Relaxed structures: P-3m1 SrZn2As2(0001) on P-3m1 CaCd2As2(0001)

1 cell of SrZn2As2(0001) on 1 of CaCd2As2(0001), with [1-210] along [11-20]; the film is strained by +4.7% and +4.7% in the plane and −2.7% along its normal. The learned potential PET-MAD placed the film on the substrate, for up to three pairs of terminations. DFT then relaxed up to 6 Å on each side of the interface, with the rest of the substrate held and the rest of the film rigid, and the same atoms of each slab alone.

The interface (16 As, 4 Ca, 8 Cd, 4 Sr and 8 Zn atoms), relaxed in r2SCAN+rVV10:
40
Lattice="4.3977 0 0 -2.1988 3.8085 0 0 0 69.12" pbc="T T F"
Cd 2.197 1.271 7.4
As -0.004 2.54 7.969
Ca 0.002 0.005 9.773
As 2.198 1.27 11.455
Cd 0 2.539 12.366
Cd 2.199 1.27 14.273
As 0 2.539 15.21
Ca 0 0 16.897
As 2.199 1.27 18.584
Cd 0 2.539 19.521
Cd 2.199 1.27 21.428
As 0 2.539 22.365
Ca 0 0 24.052
As 2.199 1.27 25.739
Cd 0 2.539 26.676
Cd 2.199 1.27 28.583
As -0.003 2.54 29.493
Ca 4.394 0.004 31.177
As 2.196 1.263 32.892
Cd -0.002 2.532 33.691
Zn 2.204 1.271 35.586
As 0.004 2.539 36.38
Sr 0.001 0.001 38.242
As 2.202 1.267 40.145
Zn 0.006 2.538 40.813
Zn 2.205 1.27 42.689
As 0.006 2.538 43.36
Sr 0.006 0 45.275
As 2.204 1.27 47.192
Zn 0.006 2.538 47.862
Zn 2.205 1.27 49.738
As 0.006 2.538 50.409
Sr 0.006 0 52.324
As 2.204 1.27 54.241
Zn 0.006 2.538 54.912
Zn 2.205 1.27 56.787
As 0.006 2.538 57.459
Sr 0.002 0.003 59.373
As 2.202 1.266 61.408
Zn 0.004 2.539 61.72

The strained slab of P-3m1 SrZn2As2(0001) alone (8 As, 4 Sr and 8 Zn atoms), relaxed in r2SCAN+rVV10:
20
Lattice="4.3977 0 0 -2.1988 3.8085 0 0 0 40.32" pbc="T T F"
Zn 2.202 1.274 7.24
As 0 2.543 7.558
Sr 0.001 0.002 9.591
As 2.202 1.269 11.506
Zn 0.006 2.538 12.173
Zn 2.205 1.27 14.048
As 0.006 2.538 14.72
Sr 0.006 0 16.634
As 2.204 1.27 18.551
Zn 0.006 2.538 19.222
Zn 2.205 1.27 21.097
As 0.006 2.538 21.769
Sr 0.006 0 23.683
As 2.204 1.27 25.6
Zn 0.006 2.538 26.271
Zn 2.205 1.27 28.146
As 0.006 2.538 28.818
Sr 0.002 0.003 30.733
As 2.202 1.266 32.767
Zn 0.004 2.539 33.08
